Relaxed structures from a DFT study of a recoiling C atom in SiC (F-43m); bonded to 4 Si, 184-atom cell at 0 K, 68° from pointing at a bonded neighbour, on a line that passes 1.6 Å from the Si atom 3.2 Å ahead

They can include metastable forms, forms that only their symmetry keeps from distorting, and reference structures, such as a clean host or a free molecule. Many lattices were held, and may come from another functional. Learned potentials proposed many of the starting structures, and made any amorphous part.

A supercell after a recoil (92 C and 92 Si atoms), relaxed in r2SCAN:
184
Lattice="-10.8899 4.3559 6.5339 2.178 2.178 13.0678 0 13.0678 4.3559" pbc="T T T"
Si 0.2 2.37 2.259
C -0.957 1.167 3.258
C -3.206 3.31 3.305
C -1.048 5.495 3.332
Si -2.097 2.237 4.378
Si -4.306 4.4 4.393
Si -2.144 6.585 4.411
Si 0.043 8.764 4.398
Si 0.024 4.453 4.484
C -7.61 5.413 5.407
C -0.985 12.079 5.43
C -5.4 3.317 5.476
C -1.06 3.322 5.515
C -3.236 5.494 5.495
C -5.452 7.629 5.517
C -1.047 7.68 5.491
C -3.223 9.848 5.488
Si 0.084 10.991 6.543
Si -2.083 13.136 6.542
Si 0.037 2.223 6.582
Si -6.502 4.412 6.562
Si -2.157 4.405 6.586
Si -4.327 6.574 6.596
Si 0.037 6.607 6.595
Si -6.607 8.635 6.632
Si -2.127 8.773 6.577
Si -4.329 10.908 6.58
C -1.02 9.884 7.641
C -3.204 12.026 7.64
C -3.242 3.31 7.665
C 1.125 3.313 7.66
C -5.421 5.495 7.693
C -1.065 5.501 7.657
C -3.223 7.678 7.668
C -5.454 9.787 7.683
C -7.577 12.009 7.669
C -5.386 14.193 7.656
C -8.96 6.285 7.961
C -7.728 7.515 7.971
Si 0.014 4.401 8.726
Si 0.051 8.785 8.742
Si -2.117 10.949 8.739
Si -8.667 13.106 8.749
Si -4.291 13.113 8.738
Si 0.076 13.14 8.74
Si -6.479 15.282 8.739
Si -4.319 4.395 8.768
Si -8.514 4.553 8.797
Si -2.138 6.587 8.756
Si -4.308 8.754 8.77
Si -10.848 10.928 8.767
Si -6.491 10.932 8.77
Si -6.443 6.561 8.891
Si -8.684 8.799 8.891
C -1.077 3.305 9.806
C 1.094 5.507 9.785
C -1.043 7.686 9.832
C -3.21 9.86 9.834
C 1.144 9.871 9.823
C -5.384 12.03 9.835
C -1.026 12.04 9.823
C -7.569 14.203 9.834
C -3.2 14.207 9.818
C -3.221 5.491 9.851
C -5.353 7.682 9.902
C -7.564 9.889 9.901
C -9.755 12.028 9.85
C -7.473 5.486 10.01
C -9.758 7.766 10.011
Si -2.131 4.393 10.928
Si 0.041 6.587 10.915
Si -2.127 8.766 10.928
Si -4.301 10.942 10.928
Si 0.049 10.941 10.919
Si -6.48 13.12 10.925
Si -2.126 13.115 10.916
Si -8.669 15.297 10.91
Si -4.308 15.295 10.914
Si -6.433 4.376 11.02
Si -8.637 6.604 11.008
Si -4.281 6.577 10.969
Si -6.471 8.772 10.965
Si -8.666 10.965 10.967
C 1.04 3.31 11.91
C -9.747 5.494 12.043
C -1.034 5.492 12.012
C -3.197 7.675 12.037
C 1.141 7.669 12.009
C -5.381 9.86 12.034
C -1.037 9.85 12.014
C -7.568 12.048 12.034
C -3.215 12.028 12.013
C 1.132 12.011 12.02
C -9.746 14.218 12.009
C -5.395 14.212 12.013
C -1.054 14.196 12.016
C -7.588 16.417 12.014
C -5.353 5.485 12.071
C -7.551 7.689 12.067
C -9.755 9.89 12.069
Si -4.281 4.385 13.132
Si 0.054 4.388 13.09
Si -6.468 6.575 13.131
Si -2.113 6.576 13.113
Si -8.666 8.774 13.129
Si -4.298 8.759 13.117
Si 0.05 8.752 13.104
Si -6.483 10.944 13.114
Si -2.133 10.931 13.105
Si -8.663 13.136 13.109
Si -4.31 13.112 13.105
Si 0.031 13.096 13.098
Si -6.488 15.306 13.108
Si -2.155 15.282 13.095
C -9.711 16.471 14.148
C -1.031 3.307 14.188
C -7.573 5.477 14.197
C -3.192 5.481 14.202
C 1.173 5.474 14.191
C -5.384 7.667 14.206
C -1.027 7.66 14.202
C -3.214 9.844 14.203
C 1.129 9.833 14.205
C -7.574 9.857 14.203
C -5.395 12.025 14.199
C -1.052 12.011 14.2
C -9.755 12.053 14.197
C -7.571 14.216 14.197
C -3.224 14.188 14.201
C 1.115 14.179 14.176
C -5.392 16.369 14.223
Si -0.01 15.268 15.236
Si -2.113 4.394 15.286
Si -8.684 6.559 15.268
Si -4.292 6.565 15.274
Si 0.066 6.572 15.291
Si -6.493 8.749 15.279
Si -2.13 8.748 15.29
Si -8.676 10.95 15.27
Si -4.316 10.924 15.289
Si 0.029 10.92 15.293
Si -6.489 13.109 15.287
Si -2.146 13.091 15.292
Si -8.646 15.326 15.27
Si -4.305 15.268 15.301
C -5.38 5.445 16.321
C -7.596 7.646 16.346
C -3.22 7.657 16.372
C -5.409 9.832 16.369
C -1.062 9.839 16.392
C -7.583 12.019 16.367
C -3.235 12.003 16.39
C 1.123 12.009 16.367
C -5.399 14.172 16.393
C -1.057 14.184 16.367
C -7.562 16.36 16.409
C -3.211 16.365 16.383
Si -6.489 6.497 17.374
Si -8.747 8.754 17.374
Si 0.057 13.123 17.449
Si -4.34 8.729 17.453
Si -6.516 10.899 17.453
Si -2.159 10.92 17.489
Si -8.664 13.112 17.45
Si -4.325 13.071 17.491
Si -6.485 15.258 17.481
Si -2.13 15.271 17.469
Si -8.663 17.457 17.475
C -7.655 9.811 18.474
C -5.387 16.351 18.549
C -5.438 11.961 18.583
C -7.577 14.17 18.56
C -3.229 14.178 18.561
Si -6.936 8.306 19.302
Si -8.655 6.585 19.396
Si -8.656 10.919 19.629
Si -8.672 15.262 19.632
Si -4.308 15.274 19.649
Si -6.486 17.432 19.618
Si -6.498 13.084 19.664
C -7.579 16.34 20.698
C -7.574 11.998 20.762
Si -8.685 17.409 21.769
C -7.575 18.458 22.799

A supercell after a recoil (92 C and 92 Si atoms), relaxed in r2SCAN:
184
Lattice="-10.8899 4.3559 6.5339 2.178 2.178 13.0678 0 13.0678 4.3559" pbc="T T T"
Si 0.081 2.011 2.333
C -3.215 3.29 3.309
C -1.023 5.467 3.307
C -1.112 1.062 3.372
Si -2.142 2.22 4.423
Si -4.31 4.39 4.392
Si 0.068 4.406 4.405
Si -2.12 6.566 4.394
Si 0.045 8.773 4.397
C -7.551 5.435 5.377
C -5.411 3.307 5.485
C -1.042 3.314 5.491
C -3.225 5.482 5.479
C -5.405 7.654 5.474
C -1.041 7.668 5.483
C -3.203 9.858 5.475
C -0.963 12.106 5.46
Si -8.801 6.388 6.354
Si -6.551 8.691 6.55
Si 0.037 2.22 6.58
Si -6.518 4.404 6.559
Si -2.141 4.397 6.572
Si -4.321 6.568 6.567
Si 0.038 6.586 6.591
Si -2.134 8.755 6.569
Si -4.326 10.907 6.561
Si 0.045 10.955 6.575
Si -2.141 13.09 6.567
C -7.698 7.466 7.553
C -3.234 3.313 7.663
C 1.131 3.307 7.657
C -5.419 5.482 7.656
C -1.064 5.491 7.659
C -3.235 7.663 7.653
C -5.443 9.795 7.653
C -1.055 9.854 7.657
C -7.579 11.988 7.682
C -3.24 11.997 7.656
C -5.397 14.189 7.66
Si -8.951 8.447 8.478
Si -4.326 4.398 8.749
Si 0.027 4.397 8.729
Si -6.539 6.538 8.742
Si -2.151 6.575 8.743
Si -4.329 8.738 8.749
Si -6.488 15.279 8.747
Si 0.031 8.763 8.754
Si -10.819 10.904 8.756
Si -2.149 10.922 8.756
Si -6.386 10.99 8.752
Si -8.668 13.113 8.761
Si -4.29 13.13 8.756
Si 0.012 13.078 8.806
Si -8.791 4.48 8.879
C -8.443 9.62 9.627
C -1.057 3.306 9.821
C -3.232 5.483 9.837
C 1.108 5.496 9.798
C -5.428 7.646 9.828
C -1.07 7.667 9.828
C -3.242 9.834 9.844
C -9.759 12.055 9.844
C -7.58 14.211 9.847
C -7.579 5.487 9.891
C -9.826 7.554 9.878
C 1.119 9.835 9.862
C -1.072 11.998 9.877
C -5.357 12.072 9.863
C -3.226 14.208 9.864
C -7.267 10.109 10.127
Si -2.14 4.387 10.921
Si -4.319 6.559 10.931
Si 0.014 6.566 10.898
Si -2.146 8.747 10.932
Si -4.3 10.942 10.949
Si -2.146 13.11 10.949
Si -8.688 15.306 10.925
Si -4.328 15.295 10.94
Si -6.493 4.389 10.955
Si -8.66 6.571 10.964
Si -6.378 8.744 11.011
Si 0.031 10.915 10.951
Si -8.689 10.983 10.982
Si -6.506 13.131 10.955
C 1.107 3.316 11.95
C -9.764 5.477 12.039
C -5.4 5.48 12.033
C -1.044 5.469 12.01
C 1.091 7.64 11.985
C -7.568 7.687 12.025
C -3.225 7.654 12.022
C -1.057 9.829 12.033
C -3.228 12.031 12.041
C 1.128 12.007 12.027
C -9.766 14.224 12.026
C -5.429 14.238 12.037
C -1.051 14.197 12.023
C -7.676 16.463 12.029
C -9.757 9.855 12.066
C -5.348 9.857 12.082
C -7.598 12.095 12.089
Si -4.308 4.384 13.111
Si 0.047 4.36 13.089
Si -6.485 6.573 13.115
Si -2.124 6.556 13.102
Si 0.045 8.735 13.109
Si -8.667 8.771 13.122
Si -4.281 8.75 13.14
Si -2.133 10.93 13.119
Si -6.498 10.959 13.121
Si -4.329 13.128 13.118
Si 0.039 13.101 13.105
Si -8.68 13.158 13.141
Si -6.54 15.335 13.124
Si -2.146 15.288 13.101
C 1.198 5.368 14.193
C -7.579 5.48 14.192
C -3.212 5.471 14.19
C -1.013 7.624 14.198
C -5.391 7.659 14.199
C -3.195 9.833 14.217
C 1.14 9.823 14.201
C -7.576 9.853 14.2
C -9.77 12.045 14.203
C -5.399 12.032 14.208
C -1.043 12.016 14.202
C -7.594 14.237 14.226
C -3.227 14.202 14.201
C 1.129 14.189 14.181
C -5.415 16.386 14.204
C -9.788 16.353 14.262
Si -2.129 4.385 15.281
Si 0.088 6.521 15.29
Si -8.675 6.567 15.269
Si -4.298 6.56 15.271
Si -2.102 8.733 15.287
Si -6.488 8.753 15.272
Si -8.679 10.946 15.269
Si -4.305 10.931 15.283
Si 0.052 10.924 15.286
Si -6.496 13.123 15.284
Si -2.133 13.106 15.285
Si -8.677 15.287 15.325
Si -4.322 15.284 15.286
Si 0.03 15.278 15.256
C -5.384 5.454 16.332
C -7.583 7.653 16.343
C -3.204 7.65 16.353
C -5.396 9.84 16.358
C -1.031 9.832 16.377
C -7.587 12.028 16.357
C -3.217 12.016 16.376
C 1.135 12.027 16.369
C -5.403 14.192 16.379
C -1.044 14.202 16.368
C -7.582 16.374 16.398
C -3.227 16.368 16.371
Si -6.474 6.535 17.39
Si -4.295 8.745 17.423
Si -8.701 8.754 17.391
Si -6.501 10.928 17.43
Si 0.08 13.147 17.449
Si -2.121 10.931 17.458
Si -8.678 13.093 17.463
Si -4.316 13.095 17.462
Si -6.493 15.272 17.469
Si -2.14 15.277 17.459
Si -8.675 17.456 17.478
C -7.616 9.837 18.462
C -5.415 11.996 18.54
C -1.048 16.358 18.546
C -7.582 14.179 18.553
C -3.23 14.183 18.55
C -5.398 16.354 18.55
Si -8.55 6.688 19.49
Si -8.726 10.878 19.559
Si -6.499 13.076 19.629
Si -8.669 15.267 19.641
Si -4.314 15.27 19.644
Si -6.489 17.444 19.623
C -7.673 11.979 20.608
C -7.574 16.36 20.711
Si -8.67 17.448 21.792
C -7.561 18.527 22.841
